Relaxed structures from a DFT study of AlI2 adsorbed on Al-terminated RuAl(100)

They can include metastable forms and reference structures, such as a clean host or a free molecule. Learned potentials proposed many of the starting structures, and made any amorphous part.

A slab (Al49I2Ru36), relaxed in rev-vdW-DF2 with the first 48 atoms held:
87
Lattice="10.7907 0 0 -4.1503 9.9606 0 0 0 25" pbc="T T F"
Al 0 0 6
Al 4.15 0.83 6
Al 8.3 1.66 6
Al 1.66 2.49 6
Al 5.81 3.32 6
Al -0.83 4.15 6
Al 3.32 4.98 6
Al 7.471 5.81 6
Al 0.83 6.64 6
Al 4.98 7.471 6
Al -1.66 8.3 6
Al 2.49 9.131 6
Ru 2.075 0.415 7.496
Ru 6.225 1.245 7.496
Ru -0.415 2.075 7.496
Ru 3.735 2.905 7.496
Ru 7.886 3.735 7.496
Ru 1.245 4.565 7.496
Ru 5.395 5.395 7.496
Ru -1.245 6.225 7.496
Ru 2.905 7.056 7.496
Ru 7.055 7.886 7.496
Ru 0.415 8.716 7.496
Ru 4.565 9.546 7.496
Al 0 0 8.993
Al 4.15 0.83 8.993
Al 8.3 1.66 8.993
Al 1.66 2.49 8.993
Al 5.81 3.32 8.993
Al -0.83 4.15 8.993
Al 3.32 4.98 8.993
Al 7.471 5.81 8.993
Al 0.83 6.64 8.993
Al 4.98 7.471 8.993
Al -1.66 8.3 8.993
Al 2.49 9.131 8.993
Ru 2.075 0.415 10.489
Ru 6.225 1.245 10.489
Ru -0.415 2.075 10.489
Ru 3.735 2.905 10.489
Ru 7.886 3.735 10.489
Ru 1.245 4.565 10.489
Ru 5.395 5.395 10.489
Ru -1.245 6.225 10.489
Ru 2.905 7.056 10.489
Ru 7.055 7.886 10.489
Ru 0.415 8.716 10.489
Ru 4.565 9.546 10.489
Al 4.146 0.83 11.957
Al 8.302 1.672 11.956
Al 1.659 2.492 11.961
Al 5.801 3.349 11.997
Al -0.843 4.143 11.962
Al 3.351 4.985 11.996
Al 7.441 5.806 12.013
Al 0.844 6.641 11.953
Al 4.989 7.444 11.998
Al -1.671 8.3 11.962
Al 2.49 9.123 11.954
Al -4.15 9.959 11.96
Ru 2.07 0.414 13.507
Ru 6.224 1.23 13.489
Ru -0.415 2.078 13.53
Ru 3.741 2.91 13.512
Ru 7.854 3.741 13.517
Ru 1.23 4.564 13.514
Ru -1.218 6.229 13.491
Ru 2.923 7.053 13.507
Ru 7.035 7.872 13.524
Ru 0.41 8.709 13.517
Ru 4.562 9.566 13.495
Ru 5.412 5.4 13.982
Al 4.141 0.825 14.771
Al 8.293 1.67 14.775
Al 1.675 2.483 14.783
Al -0.857 4.141 14.781
Al 3.205 4.955 14.837
Al 0.858 6.652 14.781
Al -1.675 8.305 14.777
Al 2.482 9.131 14.77
Al 6.641 9.954 14.78
Al 5.813 3.14 14.909
Al 4.917 7.641 14.911
Al 7.699 5.858 14.96
Al 5.721 5.46 16.485
I 5.581 3.206 17.873
I 4.723 7.481 17.874

A slab (Al49I2Ru36), relaxed in rev-vdW-DF2 with the first 48 atoms held:
87
Lattice="10.7907 0 0 -4.1503 9.9606 0 0 0 25" pbc="T T F"
Al 0 0 6
Al 4.15 0.83 6
Al 8.3 1.66 6
Al 1.66 2.49 6
Al 5.81 3.32 6
Al -0.83 4.15 6
Al 3.32 4.98 6
Al 7.471 5.81 6
Al 0.83 6.64 6
Al 4.98 7.471 6
Al -1.66 8.3 6
Al 2.49 9.131 6
Ru 2.075 0.415 7.496
Ru 6.225 1.245 7.496
Ru -0.415 2.075 7.496
Ru 3.735 2.905 7.496
Ru 7.886 3.735 7.496
Ru 1.245 4.565 7.496
Ru 5.395 5.395 7.496
Ru -1.245 6.225 7.496
Ru 2.905 7.056 7.496
Ru 7.055 7.886 7.496
Ru 0.415 8.716 7.496
Ru 4.565 9.546 7.496
Al 0 0 8.993
Al 4.15 0.83 8.993
Al 8.3 1.66 8.993
Al 1.66 2.49 8.993
Al 5.81 3.32 8.993
Al -0.83 4.15 8.993
Al 3.32 4.98 8.993
Al 7.471 5.81 8.993
Al 0.83 6.64 8.993
Al 4.98 7.471 8.993
Al -1.66 8.3 8.993
Al 2.49 9.131 8.993
Ru 2.075 0.415 10.489
Ru 6.225 1.245 10.489
Ru -0.415 2.075 10.489
Ru 3.735 2.905 10.489
Ru 7.886 3.735 10.489
Ru 1.245 4.565 10.489
Ru 5.395 5.395 10.489
Ru -1.245 6.225 10.489
Ru 2.905 7.056 10.489
Ru 7.055 7.886 10.489
Ru 0.415 8.716 10.489
Ru 4.565 9.546 10.489
Al 0 0.003 11.966
Al 4.149 0.831 11.968
Al 8.298 1.677 11.977
Al 1.665 2.492 11.97
Al 5.824 3.325 11.987
Al -0.843 4.148 11.987
Al 3.32 4.981 11.972
Al 7.47 5.801 11.989
Al 0.826 6.639 11.971
Al 4.979 7.462 11.97
Al -1.657 8.294 11.971
Al 2.49 9.132 11.968
Ru 2.078 0.412 13.525
Ru 6.223 1.253 13.516
Ru -0.411 2.082 13.517
Ru 3.746 2.905 13.524
Ru 1.237 4.563 13.522
Ru 5.398 5.38 13.532
Ru -1.249 6.208 13.532
Ru 2.901 7.06 13.531
Ru 7.055 7.889 13.51
Ru 0.415 8.717 13.523
Ru 4.565 9.541 13.519
Ru 7.883 3.752 13.591
Al -0.001 0.008 14.786
Al 4.157 0.834 14.799
Al 8.304 1.655 14.782
Al 1.666 2.494 14.792
Al 3.317 4.976 14.787
Al 0.818 6.635 14.791
Al 4.99 7.455 14.79
Al -1.663 8.283 14.792
Al 2.486 9.148 14.793
Al 5.799 3.305 14.91
Al -0.811 4.138 14.908
Al 7.456 5.862 14.893
Al 7.637 4.923 17.291
I 5.787 2.972 17.78
I -0.688 3.836 17.773

A slab (Al49I2Ru36), relaxed in rev-vdW-DF2 with the first 48 atoms held:
87
Lattice="10.7907 0 0 -4.1503 9.9606 0 0 0 25" pbc="T T F"
Al 0 0 6
Al 4.15 0.83 6
Al 8.3 1.66 6
Al 1.66 2.49 6
Al 5.81 3.32 6
Al -0.83 4.15 6
Al 3.32 4.98 6
Al 7.471 5.81 6
Al 0.83 6.64 6
Al 4.98 7.471 6
Al -1.66 8.3 6
Al 2.49 9.131 6
Ru 2.075 0.415 7.496
Ru 6.225 1.245 7.496
Ru -0.415 2.075 7.496
Ru 3.735 2.905 7.496
Ru 7.886 3.735 7.496
Ru 1.245 4.565 7.496
Ru 5.395 5.395 7.496
Ru -1.245 6.225 7.496
Ru 2.905 7.056 7.496
Ru 7.055 7.886 7.496
Ru 0.415 8.716 7.496
Ru 4.565 9.546 7.496
Al 0 0 8.993
Al 4.15 0.83 8.993
Al 8.3 1.66 8.993
Al 1.66 2.49 8.993
Al 5.81 3.32 8.993
Al -0.83 4.15 8.993
Al 3.32 4.98 8.993
Al 7.471 5.81 8.993
Al 0.83 6.64 8.993
Al 4.98 7.471 8.993
Al -1.66 8.3 8.993
Al 2.49 9.131 8.993
Ru 2.075 0.415 10.489
Ru 6.225 1.245 10.489
Ru -0.415 2.075 10.489
Ru 3.735 2.905 10.489
Ru 7.886 3.735 10.489
Ru 1.245 4.565 10.489
Ru 5.395 5.395 10.489
Ru -1.245 6.225 10.489
Ru 2.905 7.056 10.489
Ru 7.055 7.886 10.489
Ru 0.415 8.716 10.489
Ru 4.565 9.546 10.489
Al 4.145 0.825 11.979
Al 8.293 1.651 11.966
Al 1.67 2.479 11.97
Al 5.808 3.318 11.968
Al -0.831 4.156 11.959
Al 3.32 4.982 11.969
Al 7.466 5.829 11.975
Al 0.84 6.647 11.971
Al 4.994 7.472 11.987
Al -1.672 8.304 11.989
Al 2.483 9.13 11.977
Al -4.144 9.951 11.983
Ru 6.222 1.248 13.541
Ru -0.416 2.083 13.486
Ru 3.735 2.904 13.527
Ru 7.885 3.729 13.515
Ru 1.249 4.561 13.521
Ru 5.395 5.402 13.514
Ru -1.243 6.232 13.504
Ru 2.92 7.055 13.539
Ru 0.404 8.71 13.545
Ru 4.572 9.536 13.516
Ru 2.069 0.394 13.557
Ru 7.054 7.913 13.595
Al 4.137 0.825 14.804
Al 8.319 1.648 14.783
Al 1.65 2.477 14.79
Al 5.809 3.336 14.796
Al -0.831 4.153 14.776
Al 3.328 4.977 14.799
Al 7.476 5.8 14.775
Al 0.827 6.633 14.787
Al 2.499 9.13 14.795
Al -0.02 0.064 14.885
Al 4.966 7.458 14.905
Al -1.653 8.278 14.925
Al 6.232 7.929 17.185
I 10.449 0.679 17.697
I -1.849 7.64 17.731

A slab (Al49I2Ru36), relaxed in rev-vdW-DF2 with the first 48 atoms held:
87
Lattice="10.7907 0 0 -4.1503 9.9606 0 0 0 25" pbc="T T F"
Al 0 0 6
Al 4.15 0.83 6
Al 8.3 1.66 6
Al 1.66 2.49 6
Al 5.81 3.32 6
Al -0.83 4.15 6
Al 3.32 4.98 6
Al 7.471 5.81 6
Al 0.83 6.64 6
Al 4.98 7.471 6
Al -1.66 8.3 6
Al 2.49 9.131 6
Ru 2.075 0.415 7.496
Ru 6.225 1.245 7.496
Ru -0.415 2.075 7.496
Ru 3.735 2.905 7.496
Ru 7.886 3.735 7.496
Ru 1.245 4.565 7.496
Ru 5.395 5.395 7.496
Ru -1.245 6.225 7.496
Ru 2.905 7.056 7.496
Ru 7.055 7.886 7.496
Ru 0.415 8.716 7.496
Ru 4.565 9.546 7.496
Al 0 0 8.993
Al 4.15 0.83 8.993
Al 8.3 1.66 8.993
Al 1.66 2.49 8.993
Al 5.81 3.32 8.993
Al -0.83 4.15 8.993
Al 3.32 4.98 8.993
Al 7.471 5.81 8.993
Al 0.83 6.64 8.993
Al 4.98 7.471 8.993
Al -1.66 8.3 8.993
Al 2.49 9.131 8.993
Ru 2.075 0.415 10.489
Ru 6.225 1.245 10.489
Ru -0.415 2.075 10.489
Ru 3.735 2.905 10.489
Ru 7.886 3.735 10.489
Ru 1.245 4.565 10.489
Ru 5.395 5.395 10.489
Ru -1.245 6.225 10.489
Ru 2.905 7.056 10.489
Ru 7.055 7.886 10.489
Ru 0.415 8.716 10.489
Ru 4.565 9.546 10.489
Al 4.173 0.831 11.995
Al 8.278 1.659 11.995
Al 1.678 2.496 11.953
Al 5.819 3.299 11.992
Al -0.835 4.15 11.959
Al 3.32 4.97 11.952
Al 7.472 5.811 11.956
Al 0.829 6.64 11.956
Al 4.981 7.481 11.952
Al -1.655 8.301 11.959
Al 2.481 9.152 11.993
Al 6.623 9.955 11.953
Ru 2.046 0.41 13.499
Ru -0.386 2.08 13.499
Ru 3.769 2.896 13.516
Ru 7.869 3.724 13.524
Ru 1.245 4.558 13.524
Ru 5.394 5.417 13.495
Ru -1.245 6.225 13.505
Ru 2.907 7.034 13.495
Ru 7.056 7.893 13.524
Ru 0.432 8.727 13.524
Ru 4.531 9.555 13.516
Ru 6.225 1.245 14.099
Al 1.692 2.503 14.779
Al -0.842 4.16 14.777
Al 3.316 4.971 14.77
Al 7.479 5.815 14.773
Al 0.821 6.636 14.773
Al 4.984 7.48 14.77
Al -1.648 8.291 14.777
Al 6.608 9.948 14.779
Al 3.961 0.788 14.866
Al 8.489 1.702 14.865
Al 5.775 3.526 14.912
Al 2.526 8.925 14.913
Al 6.224 1.245 16.492
I 5.807 3.333 17.996
I 2.494 9.115 17.993
